Relaxed structures from a DFT study of interstitial O near the interface of HfO2/SiO2 on Si(001)

They can include metastable forms and reference structures, such as a clean host or a free molecule. Learned potentials proposed many of the starting structures, and made any amorphous part.

A periodic cell (H4Hf33O131Si122, charge +2), relaxed in r2SCAN:
290
Lattice="10.8885 0 0 0 10.8885 0 1.0762 -0.3654 37.9438" pbc="T T T"
O 2.853 2.76 0.179
Si 4.039 3.877 0.243
O 8.324 8.137 0.229
Si 9.471 9.286 0.217
Si 2.016 7.06 0.323
Si 1.591 1.754 0.386
Si 4.117 9.412 0.378
Si 7.524 1.818 0.518
Si 7.209 6.983 0.458
Si 9.2 3.605 0.563
Si 0.257 8.165 1.529
Si 2.84 0.073 1.598
Si 5.688 2.801 1.637
Si 8.494 0.045 1.698
Si 3.037 5.485 1.71
Si 5.642 8.218 1.724
Si 0.102 2.788 1.844
Si 8.324 5.399 1.782
Si 4.282 1.401 2.949
Si 1.57 4.178 3.044
Si 9.796 6.815 2.969
Si 1.538 9.554 2.974
Si 7.045 9.594 3.017
Si 6.935 4.125 3.137
Si 4.349 6.831 3.103
Si 9.786 1.319 3.177
Si 5.642 0.052 4.375
Si 8.355 2.732 4.442
Si 2.94 2.76 4.372
Si 0.22 5.51 4.433
Si 2.919 8.216 4.383
Si 8.414 8.188 4.362
Si 0.264 -0.03 4.484
Si 5.65 5.49 4.523
Si 4.295 9.571 5.748
Si 1.611 1.395 5.775
Si 6.988 1.385 5.773
Si 4.261 4.106 5.79
Si 9.741 4.117 5.766
Si 1.575 6.867 5.768
Si 7.063 6.858 5.788
Si 9.744 9.521 5.782
Si 8.37 0.019 7.119
Si 0.221 2.752 7.137
Si 5.644 2.754 7.146
Si 2.917 5.494 7.139
Si 5.67 8.215 7.139
Si 2.959 0.042 7.163
Si 8.397 5.475 7.168
Si 0.212 8.182 7.167
Si 4.318 1.405 8.523
Si 9.722 1.385 8.475
Si 1.566 4.14 8.491
Si 7.006 4.108 8.5
Si 4.302 6.834 8.487
Si 9.748 6.834 8.535
Si 1.578 9.552 8.497
Si 7.033 9.57 8.501
Si 11.062 0.003 9.844
Si 5.701 0.051 9.882
Si 8.357 2.732 9.872
Si 2.955 2.808 9.853
Si 5.651 5.471 9.879
Si 11.104 5.47 9.899
Si 2.959 8.204 9.87
Si 8.372 8.202 9.893
Si 1.565 1.403 11.085
Si 9.694 4.112 11.21
Si 1.592 6.847 11.226
Si 6.992 6.843 11.231
Si 4.364 9.557 11.203
Si 7.033 1.385 11.298
Si 4.314 4.129 11.284
Si 9.71 9.562 11.276
Si 2.974 0.111 12.43
Si 11.073 2.681 12.474
Si 2.961 5.538 12.635
Si 8.341 5.486 12.605
Si 11.116 8.199 12.601
Si 8.337 -0.012 12.721
Si 5.677 2.756 12.679
Si 5.689 8.211 12.66
Si 1.535 4.066 13.753
Si 1.671 9.636 13.761
Si 9.743 6.837 13.944
Si 4.29 1.333 13.952
Si 9.787 1.352 13.952
Si 7.001 4.152 14.042
Si 4.248 6.953 14.058
Si 7.01 9.514 14.176
Si 2.652 2.55 15.124
Si 10.917 5.19 15.117
Si 0.568 0.219 15.208
Si 8.688 2.973 15.234
Si 3.273 8.8 15.257
Si 5.104 10.431 15.278
Si 5.849 5.809 15.352
Si 8.268 7.881 15.49
O 1.581 1.425 15.632
O 9.805 4.095 15.671
O 7.078 6.803 15.733
H 0.828 5.826 16.181
O 3.124 3.347 16.447
O 8.042 2.139 16.478
O 11.207 10.261 16.576
H 5.388 -0.021 16.674
O 2.473 8.65 16.695
O 5.133 5.505 16.768
O 8.933 8.129 16.961
Si 1.294 9.39 17.574
O 5.938 3.218 17.653
Si 7.39 2.567 17.902
Si 2.642 3.431 18.004
O 10.078 5.959 17.975
O 1.19 4.125 18.075
Si 5.242 4.607 18.109
Si 9.794 7.538 18.229
O 11.224 8.298 18.268
O 9.701 3.306 18.393
O 8.317 3.81 18.493
O 2.713 1.955 18.613
O 3.758 4.373 18.699
Si 10.675 4.627 18.695
O 2.025 10.313 18.666
O 7.212 1.338 18.883
O 6.151 5.308 19.23
Si 2.101 0.791 19.552
O 8.986 7.736 19.631
O 0.591 1.273 19.888
O 6.673 9.966 20
Si 7.482 0.479 20.229
O 9.106 0.336 20.319
O 10.779 4.894 20.257
Si 6.421 5.118 20.822
O 2.965 0.583 20.884
Si 10.365 1.056 21.018
Si 9.198 7.996 21.23
O 7.844 4.521 21.25
O 5.264 4.135 21.422
O 6.362 6.634 21.423
Hf 5.975 8.753 21.364
O 10.366 8.98 21.531
O 7.057 1.162 21.617
O 3.235 5.747 21.663
O 4.1 8.224 21.85
O 10.043 2.449 21.854
Hf 9.764 4.483 21.861
O 9.355 6.596 22.085
O 7.858 8.541 22.072
O 2.846 3.133 22.176
Si 3.879 4.36 22.195
O 1.512 7.68 22.155
O 10.967 0.284 22.316
Si 2.981 7.176 22.365
O 5.346 10.283 22.579
Hf 3.161 1.029 22.807
Hf 0.667 9.237 23.111
O 11.318 4.829 23.159
Hf 7.593 6.612 23.297
O 2.553 9.953 23.281
Hf 6.57 0.835 23.527
O 4.912 1.967 23.585
O 1.577 1.8 23.719
O 3.839 4.6 23.85
O 6.471 5.006 23.816
Hf 10.424 1.533 23.944
O 8.879 4.851 23.942
O 8.399 1.974 23.97
O 3.33 7.21 24.039
O 5.867 7.615 23.955
Hf 4.412 9.195 24.123
Hf 1.849 3.815 24.184
Hf 10.429 6.033 24.74
O 11.447 7.831 24.656
O 10.63 10.6 24.721
O 8.703 7.427 24.773
O 6.208 10.137 24.883
O 3.708 0.337 25.037
Hf 7.504 3.597 24.992
Hf 5.039 5.934 24.968
O 10.995 3.069 25.25
O 6.587 1.662 25.538
O 1.374 5.476 25.481
Hf 4.549 2.205 25.72
O 2.716 2.999 25.898
O 5.589 4.012 25.918
Hf 2.149 7.316 26.001
O 3.712 8.772 26.027
O 6.675 6.288 26.313
O 3.758 6.023 26.495
O 8.598 9.761 26.503
O 9.777 5.993 26.608
Hf 6.817 -0.251 26.744
O 1.444 0.775 26.843
Hf 8.285 7.584 26.771
Hf 10.514 10.419 26.776
O 7.988 3.756 26.889
O 1.272 9.119 26.857
Hf 3.01 10.476 26.891
O 9.912 1.451 27.021
Hf 0.925 2.714 27.149
O 4.683 0.885 27.341
O 6.493 8.813 27.552
Hf 6.494 4.913 27.869
O 9.964 7.942 28.013
O 1.937 6.903 28.064
O 7.255 1.126 28.183
O 10.375 3.911 28.199
O 2.228 3.79 28.313
Hf 8.861 2.493 28.36
O 4.893 3.657 28.434
Hf 3.368 5.471 28.475
O 8.008 6.169 28.535
Hf 9.939 5.854 28.739
O 5.213 6.383 28.84
O 2.761 9.717 28.85
O 10.609 10.333 28.863
Hf 0.825 8.511 28.959
Hf 5.586 1.872 29.186
O 0.914 1.865 29.343
O 7.283 3.466 29.39
Hf 5.761 8.321 29.375
O 5.393 10.475 29.648
O 3.719 1.502 29.896
O 11.055 6.94 30.111
Hf 2.348 2.967 30.188
O 9.26 1.878 30.264
O 2.899 5.114 30.372
O 7.375 8.205 30.364
Hf 3.59 10.356 30.501
Hf 10.886 0.49 30.568
O 9.522 4.661 30.741
O 4.396 8.465 30.883
O 0.922 9.364 30.871
O 5.846 2.491 31.23
Hf 7.916 3.24 31.37
O 1.934 0.86 31.603
O 1.049 3.692 31.645
Si 10.57 4.506 31.949
Si 7.702 8.412 31.929
O 3.496 3.383 32.064
O 7.068 4.923 32.075
Hf 11.153 7.866 32.104
O 9.162 7.854 32.21
O 9.875 0.091 32.271
O 2.385 7.214 32.252
O 7.447 9.959 32.309
Hf 2.505 5.187 32.432
Si 4.823 2.596 32.495
O 7.807 1.72 32.642
O 11.225 5.817 32.617
O 3.207 9.84 32.696
O 6.494 7.593 32.751
Si 8.402 0.251 32.905
O 4.249 1.127 32.907
O 4.717 5.944 32.941
Hf 4.053 7.957 32.929
Si 2.739 0.476 32.982
O 9.764 3.594 33.068
Si 6.366 5.941 33.076
O 5.434 3.318 33.834
O 11.207 8.713 33.916
O 1.922 0.78 34.314
O 2.42 5.196 34.413
O 8.261 0.067 34.539
O 7.178 5.84 34.501
Si 9.979 3.445 34.712
O 3.414 7.625 34.813
O 11.501 2.891 35.085
O 8.793 2.519 35.277
Si 5.108 2.8 35.346
O 9.634 4.915 35.29
O 9.258 7.471 35.256
Si 10.761 8.135 35.333
Si 1.949 1.965 35.42
O 3.483 2.544 35.355
Si 8.482 6.062 35.444
Si 2.439 6.46 35.407
Si 7.809 1.249 35.531
O 6.196 1.582 35.533
O 11.828 6.994 35.759
O 5.433 3.815 36.603
O 10.799 9.234 36.583
O 1.854 1.282 36.904
O 2.878 5.89 36.888
O 8.145 0.782 37.048
O 7.864 6.004 36.963
H 5.839 9.619 37.115
H 10.794 3.693 37.203
O 4.108 7.907 37.882

A periodic cell (H4Hf33O131Si122, charge +2), relaxed in r2SCAN:
290
Lattice="10.8885 0 0 0 10.8885 0 1.0762 -0.3654 37.9438" pbc="T T T"
O 2.867 2.761 0.177
Si 4.051 3.879 0.243
O 8.338 8.138 0.229
Si 9.484 9.287 0.215
Si 2.029 7.056 0.322
Si 1.605 1.754 0.383
Si 4.131 9.407 0.365
Si 7.538 1.82 0.514
Si 7.224 6.983 0.459
Si 9.216 3.606 0.555
Si 0.272 8.166 1.523
Si 2.857 0.071 1.586
Si 5.703 2.803 1.631
Si 8.509 0.047 1.693
Si 3.051 5.485 1.708
Si 5.656 8.22 1.717
Si 0.117 2.79 1.839
Si 8.343 5.399 1.776
Si 4.298 1.4 2.938
Si 1.585 4.178 3.038
Si 9.813 6.815 2.961
Si 1.556 9.555 2.963
Si 7.06 9.595 3.009
Si 6.952 4.128 3.127
Si 4.365 6.832 3.096
Si 9.803 1.32 3.169
Si 5.657 0.054 4.363
Si 8.371 2.735 4.428
Si 2.956 2.758 4.361
Si 0.236 5.51 4.425
Si 2.935 8.219 4.372
Si 8.43 8.188 4.351
Si 0.282 -0.03 4.472
Si 5.669 5.49 4.513
Si 4.311 9.572 5.735
Si 1.629 1.393 5.763
Si 7.005 1.39 5.756
Si 4.279 4.105 5.775
Si 9.755 4.117 5.752
Si 1.593 6.868 5.754
Si 7.081 6.858 5.776
Si 9.762 9.521 5.768
Si 8.389 0.025 7.097
Si 0.236 2.751 7.119
Si 5.661 2.754 7.13
Si 2.937 5.496 7.12
Si 5.686 8.216 7.122
Si 2.976 0.041 7.151
Si 8.415 5.475 7.154
Si 0.231 8.183 7.152
Si 4.338 1.402 8.507
Si 9.742 1.383 8.458
Si 1.586 4.139 8.462
Si 7.022 4.108 8.482
Si 4.318 6.838 8.471
Si 9.767 6.834 8.518
Si 1.596 9.551 8.485
Si 7.049 9.578 8.473
Si 11.081 0.001 9.83
Si 8.371 2.728 9.849
Si 2.97 2.808 9.823
Si 5.716 0.042 9.867
Si 5.668 5.475 9.857
Si 11.132 5.469 9.872
Si 2.977 8.205 9.861
Si 8.392 8.22 9.858
Si 1.594 1.398 11.062
Si 9.721 4.109 11.168
Si 1.611 6.843 11.213
Si 7.004 6.876 11.186
Si 4.381 9.554 11.202
Si 7.052 1.372 11.274
Si 4.321 4.131 11.25
Si 9.727 9.561 11.263
Si 2.995 0.115 12.428
Si 11.092 2.67 12.437
Si 8.385 5.535 12.518
Si 5.681 2.749 12.624
Si 2.984 5.538 12.622
Si 11.136 8.194 12.589
Si 8.35 -0.022 12.711
Si 5.705 8.202 12.66
Si 1.542 4.063 13.712
Si 1.7 9.617 13.753
Si 4.315 1.344 13.947
Si 9.834 1.321 13.924
Si 7.021 4.203 13.883
Si 9.759 6.835 13.936
Si 4.274 6.933 14.073
Si 7.026 9.504 14.178
Si 8.721 3.042 15.012
Si 2.64 2.547 15.09
Si 10.945 5.185 15.101
Si 0.59 0.183 15.205
Si 5.888 5.747 15.325
Si 3.304 8.8 15.261
Si 5.127 10.439 15.275
Si 8.269 7.853 15.496
O 1.6 1.396 15.599
O 9.823 4.079 15.647
O 7.083 6.768 15.748
O 7.557 2.421 16.005
H 0.845 5.798 16.187
O 3.032 3.381 16.41
O 11.228 10.241 16.582
H 5.409 -0.018 16.67
O 5.196 5.29 16.705
O 2.513 8.671 16.708
O 8.946 8.089 16.961
O 8 1.531 17.12
Si 1.303 9.363 17.587
Si 2.569 3.391 17.975
O 10.039 5.886 17.962
O 6.384 3.427 18.054
O 1.019 3.922 18.064
Si 5.299 4.613 18.174
Si 9.811 7.474 18.218
O 11.251 8.221 18.227
Si 7.753 2.628 18.36
O 2.75 1.892 18.53
O 9.155 3.465 18.457
O 3.771 4.274 18.637
Si 10.457 4.46 18.651
O 1.977 10.278 18.724
O 5.948 5.593 19.279
Si 2.156 0.788 19.549
O 7.356 1.763 19.645
O 9.026 7.695 19.633
O 0.694 1.381 19.932
O 6.736 10.043 20
O 9.308 0.234 20.171
O 10.689 4.715 20.21
Si 7.705 0.4 20.43
Si 6.382 5.227 20.808
O 3.042 0.588 20.872
Si 10.447 1.032 21.002
O 7.826 4.562 21.07
Si 9.222 7.96 21.233
O 5.29 4.174 21.424
Hf 6.015 8.857 21.41
O 6.373 6.696 21.504
O 10.382 8.944 21.553
O 3.259 5.764 21.663
O 9.988 2.388 21.85
Hf 9.703 4.443 21.845
O 4.152 8.249 21.854
O 7.579 0.62 22.008
O 9.357 6.56 22.093
O 1.558 7.705 22.141
O 7.89 8.532 22.068
O 2.895 3.129 22.18
Si 3.903 4.377 22.201
O 11.033 0.267 22.302
Si 3.025 7.2 22.357
O 5.29 10.366 22.64
Hf 3.224 1.026 22.808
O 11.285 4.773 23.138
Hf 0.688 9.235 23.114
Hf 7.592 6.65 23.332
O 2.57 9.964 23.304
O 4.974 1.982 23.632
Hf 6.612 0.785 23.708
O 1.599 1.789 23.702
O 6.464 5.031 23.809
Hf 10.429 1.536 23.916
O 3.839 4.619 23.854
O 8.854 4.876 23.951
O 3.349 7.227 24.039
O 5.879 7.648 24.006
O 8.413 2.053 24.076
Hf 1.855 3.801 24.164
Hf 4.405 9.204 24.161
O 11.46 7.826 24.649
Hf 10.435 6.029 24.725
O 10.609 10.612 24.72
O 8.731 7.46 24.788
Hf 7.506 3.638 25.025
Hf 5.04 5.943 24.973
O 6.221 10.101 24.968
O 3.738 0.338 25.066
O 11.011 3.047 25.244
O 1.381 5.472 25.451
O 6.603 1.642 25.654
Hf 4.557 2.212 25.76
O 2.722 3 25.894
O 5.587 4.021 25.925
Hf 2.142 7.311 26.005
O 3.701 8.768 26.052
O 6.7 6.268 26.311
O 3.756 6.027 26.502
O 9.792 5.988 26.599
O 8.591 9.779 26.553
O 1.448 0.774 26.844
Hf 8.294 7.587 26.781
Hf 10.512 10.433 26.778
Hf 6.8 10.627 26.849
O 7.994 3.761 26.926
O 1.263 9.119 26.864
Hf 3.009 10.476 26.912
O 9.926 1.461 27.057
Hf 0.927 2.712 27.143
O 4.68 0.876 27.383
O 6.508 8.766 27.582
Hf 6.502 4.914 27.887
O 9.965 7.932 28.02
O 1.918 6.887 28.063
O 10.394 3.913 28.209
O 7.277 1.111 28.263
O 2.242 3.773 28.316
Hf 8.874 2.503 28.388
O 4.9 3.638 28.428
Hf 3.358 5.464 28.476
O 8.016 6.168 28.543
Hf 9.95 5.855 28.739
O 5.209 6.361 28.853
O 2.752 9.71 28.863
O 10.609 10.328 28.871
Hf 0.821 8.514 28.965
Hf 5.593 1.883 29.211
O 0.925 1.854 29.354
O 7.285 3.473 29.415
Hf 5.769 8.289 29.403
O 5.395 10.435 29.639
O 3.735 1.49 29.927
O 11.055 6.941 30.12
Hf 2.354 2.955 30.196
O 9.279 1.891 30.291
O 2.9 5.107 30.375
O 7.383 8.179 30.39
Hf 3.598 10.338 30.509
Hf 10.892 0.485 30.579
O 9.525 4.665 30.744
O 4.392 8.444 30.897
O 0.925 9.361 30.881
O 5.851 2.493 31.247
Hf 7.923 3.242 31.391
O 1.938 0.854 31.615
O 1.052 3.687 31.647
Si 10.574 4.503 31.949
Si 7.706 8.404 31.953
O 3.497 3.379 32.075
O 7.074 4.928 32.086
Hf 11.157 7.861 32.111
O 9.167 7.85 32.239
O 9.877 0.083 32.279
O 2.387 7.211 32.264
O 7.448 9.955 32.316
Hf 2.506 5.184 32.437
Si 4.824 2.596 32.509
O 11.23 5.811 32.621
O 7.809 1.715 32.654
O 3.22 9.837 32.704
O 6.494 7.593 32.777
Si 8.404 0.246 32.913
O 4.255 1.127 32.926
Hf 4.055 7.95 32.945
Si 2.747 0.471 32.99
O 4.719 5.939 32.952
O 9.765 3.591 33.067
Si 6.368 5.938 33.091
O 5.441 3.323 33.841
O 11.221 8.708 33.923
O 1.929 0.773 34.323
O 2.42 5.189 34.418
O 8.263 0.061 34.547
O 7.182 5.834 34.514
Si 9.983 3.441 34.712
O 3.414 7.618 34.826
O 11.505 2.886 35.082
O 8.797 2.516 35.279
O 9.642 4.911 35.29
O 9.265 7.469 35.261
Si 10.768 8.131 35.337
Si 1.955 1.964 35.421
O 3.488 2.546 35.359
Si 5.113 2.802 35.352
Si 8.49 6.059 35.448
Si 2.438 6.45 35.414
Si 7.812 1.247 35.533
O 6.2 1.583 35.54
O 11.829 6.986 35.77
O 5.441 3.82 36.603
O 10.809 9.235 36.582
O 1.86 1.284 36.907
O 2.882 5.878 36.892
O 8.152 0.78 37.05
O 7.876 5.999 36.968
H 5.852 9.61 37.1
H 10.812 3.692 37.196
O 4.123 7.9 37.874

A periodic cell (H4Hf33O131Si122), relaxed in r2SCAN:
290
Lattice="10.8885 0 0 0 10.8885 0 1.0762 -0.3654 37.9438" pbc="T T T"
O 2.859 2.745 0.128
O 8.323 8.127 0.181
Si 9.468 9.281 0.245
Si 4.041 3.868 0.27
Si 1.597 1.748 0.405
Si 2.011 7.061 0.359
Si 4.109 9.402 0.403
Si 7.207 6.985 0.48
Si 7.519 1.812 0.552
Si 9.19 3.595 0.589
Si 0.25 8.163 1.527
Si 2.833 0.067 1.601
Si 5.683 2.796 1.638
Si 8.494 0.035 1.699
Si 3.038 5.479 1.706
Si 5.64 8.211 1.729
Si 0.109 2.782 1.842
Si 8.316 5.401 1.783
Si 4.279 1.395 2.963
Si 9.792 6.812 2.984
Si 1.536 9.547 2.986
Si 7.042 9.591 3.033
Si 6.934 4.12 3.146
Si 1.569 4.176 3.059
Si 4.35 6.821 3.116
Si 9.79 1.312 3.182
Si 5.637 0.046 4.373
Si 8.355 2.724 4.43
Si 2.937 2.757 4.366
Si 0.222 5.509 4.43
Si 2.919 8.207 4.376
Si 8.412 8.185 4.358
Si 0.265 -0.033 4.483
Si 5.653 5.485 4.523
Si 1.614 1.392 5.781
Si 6.987 1.383 5.775
Si 4.259 4.101 5.795
Si 9.739 4.111 5.767
Si 1.575 6.865 5.775
Si 7.066 6.856 5.796
Si 9.742 9.518 5.788
Si 4.292 9.562 5.755
Si 8.369 0.018 7.108
Si 0.221 2.749 7.125
Si 5.645 2.751 7.135
Si 2.917 5.492 7.128
Si 5.67 8.211 7.131
Si 2.959 0.038 7.155
Si 8.4 5.471 7.158
Si 0.213 8.18 7.159
Si 4.321 1.401 8.522
Si 9.724 1.382 8.473
Si 1.567 4.137 8.489
Si 7.007 4.104 8.498
Si 4.301 6.83 8.488
Si 9.751 6.829 8.536
Si 1.578 9.549 8.498
Si 7.034 9.569 8.5
Si 11.064 0.001 9.83
Si 2.957 2.806 9.836
Si 5.703 0.048 9.869
Si 8.359 2.731 9.854
Si 5.652 5.467 9.862
Si 11.105 5.466 9.887
Si 2.96 8.2 9.857
Si 8.374 8.2 9.877
Si 1.566 1.404 11.079
Si 9.696 4.106 11.206
Si 1.594 6.843 11.224
Si 6.994 6.839 11.223
Si 4.362 9.559 11.199
Si 7.037 1.384 11.29
Si 4.316 4.128 11.275
Si 9.713 9.559 11.27
Si 2.976 0.11 12.405
Si 11.074 2.679 12.452
Si 2.965 5.534 12.62
Si 8.343 5.486 12.578
Si 5.69 8.207 12.636
Si 11.12 8.2 12.585
Si 8.342 -0.01 12.703
Si 5.679 2.753 12.658
Si 1.539 4.058 13.746
Si 1.673 9.643 13.756
Si 4.29 1.332 13.937
Si 9.789 1.355 13.949
Si 9.743 6.837 13.933
Si 7.005 4.152 14.03
Si 4.257 6.947 14.053
Si 7.013 9.511 14.16
Si 2.656 2.539 15.098
Si 10.914 5.187 15.086
Si 0.572 0.225 15.183
Si 8.693 2.983 15.202
Si 3.281 8.797 15.227
Si 5.102 10.421 15.249
Si 5.86 5.808 15.321
Si 8.262 7.881 15.46
O 1.589 1.422 15.646
O 9.805 4.099 15.684
O 7.078 6.803 15.754
H 0.817 5.821 16.161
O 3.131 3.336 16.439
O 8.056 2.158 16.475
O 11.207 10.275 16.574
H 5.373 -0.032 16.65
O 2.485 8.66 16.689
O 5.152 5.487 16.755
O 8.929 8.131 16.951
Si 1.298 9.396 17.543
O 5.941 3.2 17.692
Si 7.405 2.566 17.889
Si 2.65 3.43 17.981
O 10.075 5.962 17.991
O 1.197 4.122 18.087
Si 5.243 4.604 18.09
Si 9.797 7.55 18.202
O 11.229 8.304 18.259
O 9.704 3.3 18.427
O 8.318 3.796 18.536
O 2.718 1.963 18.626
O 3.761 4.372 18.692
Si 10.68 4.629 18.683
O 2.016 10.308 18.67
O 7.244 1.327 18.874
O 6.143 5.309 19.231
Si 2.099 0.789 19.535
O 9.001 7.748 19.628
O 0.591 1.277 19.893
O 6.673 9.972 20.009
Si 7.486 0.486 20.224
O 10.786 4.893 20.256
O 9.106 0.327 20.355
Si 6.412 5.12 20.814
O 2.954 0.586 20.885
Si 10.373 1.058 21.023
Si 9.204 7.996 21.221
O 7.836 4.547 21.282
O 5.263 4.135 21.431
O 6.342 6.634 21.426
Hf 5.976 8.75 21.355
O 7.048 1.173 21.612
O 10.357 8.988 21.558
O 3.236 5.754 21.671
Hf 9.772 4.488 21.846
O 10.046 2.45 21.866
O 4.099 8.233 21.874
O 9.367 6.6 22.089
O 7.854 8.528 22.065
O 2.84 3.14 22.183
Si 3.877 4.364 22.198
O 1.511 7.684 22.168
O 10.985 0.292 22.323
Si 2.98 7.18 22.376
O 5.354 10.281 22.579
Hf 3.154 1.032 22.797
Hf 0.667 9.244 23.121
O 11.316 4.828 23.163
Hf 7.592 6.597 23.28
O 2.555 9.957 23.29
Hf 6.568 0.839 23.518
O 4.907 1.965 23.582
O 1.581 1.804 23.73
O 6.468 5.001 23.825
Hf 10.427 1.539 23.945
O 3.839 4.602 23.855
O 8.878 4.85 23.95
O 8.399 1.971 23.975
O 3.328 7.21 24.05
O 5.869 7.608 23.963
Hf 4.417 9.194 24.123
Hf 1.849 3.817 24.19
Hf 10.425 6.038 24.739
O 11.442 7.837 24.667
O 10.628 10.605 24.727
O 8.692 7.421 24.77
O 6.213 10.139 24.882
O 3.714 0.336 25.046
Hf 7.505 3.597 24.996
Hf 5.041 5.935 24.976
O 10.997 3.068 25.258
O 6.585 1.664 25.536
O 1.371 5.481 25.483
Hf 4.548 2.202 25.72
O 2.718 3.002 25.905
O 5.589 4.011 25.927
Hf 2.149 7.317 26.008
O 3.714 8.773 26.03
O 6.671 6.291 26.324
O 3.757 6.022 26.5
O 8.599 9.763 26.505
O 9.777 6 26.608
Hf 6.818 -0.244 26.744
O 1.448 0.775 26.845
Hf 8.285 7.584 26.771
Hf 10.516 10.419 26.785
O 7.99 3.761 26.892
O 1.276 9.122 26.864
Hf 3.014 10.476 26.9
O 9.914 1.451 27.03
Hf 0.929 2.714 27.16
O 4.687 0.889 27.345
O 6.488 8.825 27.555
Hf 6.497 4.915 27.878
O 9.966 7.948 28.015
O 1.945 6.911 28.07
O 7.258 1.133 28.183
O 10.378 3.917 28.198
O 2.23 3.796 28.316
Hf 8.865 2.498 28.37
O 4.896 3.667 28.446
Hf 3.373 5.475 28.487
O 8.01 6.175 28.538
Hf 9.942 5.859 28.748
O 5.216 6.391 28.845
O 2.766 9.727 28.861
O 10.612 10.337 28.867
Hf 0.826 8.514 28.971
Hf 5.59 1.877 29.2
O 0.917 1.871 29.341
O 7.29 3.473 29.395
Hf 5.758 8.331 29.383
O 5.402 10.494 29.661
O 3.718 1.512 29.89
O 11.06 6.94 30.108
Hf 2.348 2.976 30.197
O 9.269 1.885 30.264
O 2.9 5.115 30.376
O 7.372 8.209 30.364
Hf 3.596 10.369 30.516
Hf 10.89 0.494 30.578
O 9.528 4.671 30.735
O 4.396 8.477 30.883
O 0.914 9.366 30.878
O 5.842 2.506 31.231
Hf 7.919 3.25 31.386
O 1.934 0.864 31.6
O 1.046 3.694 31.648
Si 7.703 8.41 31.933
Si 10.568 4.51 31.953
O 3.494 3.385 32.067
O 7.064 4.932 32.07
Hf 11.157 7.873 32.133
O 9.165 7.848 32.194
O 9.873 0.098 32.27
O 2.388 7.217 32.251
O 7.455 9.957 32.308
Si 4.823 2.602 32.507
Hf 2.507 5.19 32.455
O 7.801 1.713 32.62
O 11.228 5.821 32.617
O 3.198 9.842 32.693
O 6.494 7.595 32.751
Si 8.4 0.253 32.916
O 4.25 1.119 32.877
O 4.717 5.949 32.94
Si 2.735 0.48 32.988
Hf 4.048 7.958 32.95
O 9.751 3.6 33.059
Si 6.367 5.942 33.088
O 5.435 3.317 33.839
O 11.189 8.726 33.921
O 1.916 0.784 34.31
O 2.429 5.208 34.417
O 8.254 0.075 34.54
O 7.178 5.841 34.501
Si 9.973 3.447 34.72
O 3.406 7.627 34.808
O 11.499 2.89 35.061
O 8.777 2.521 35.248
O 9.249 7.475 35.233
O 3.478 2.546 35.321
O 9.63 4.922 35.274
Si 1.947 1.964 35.435
Si 5.106 2.803 35.368
Si 2.433 6.463 35.435
Si 10.746 8.147 35.353
O 6.19 1.575 35.519
Si 8.477 6.068 35.465
Si 7.804 1.25 35.553
O 11.814 6.989 35.724
O 5.435 3.815 36.607
O 10.801 9.235 36.591
O 1.857 1.279 36.902
O 2.865 5.9 36.899
O 7.859 6.005 36.967
O 8.155 0.792 37.053
H 5.833 9.61 37.137
H 10.754 3.654 37.205
O 4.104 7.9 37.868
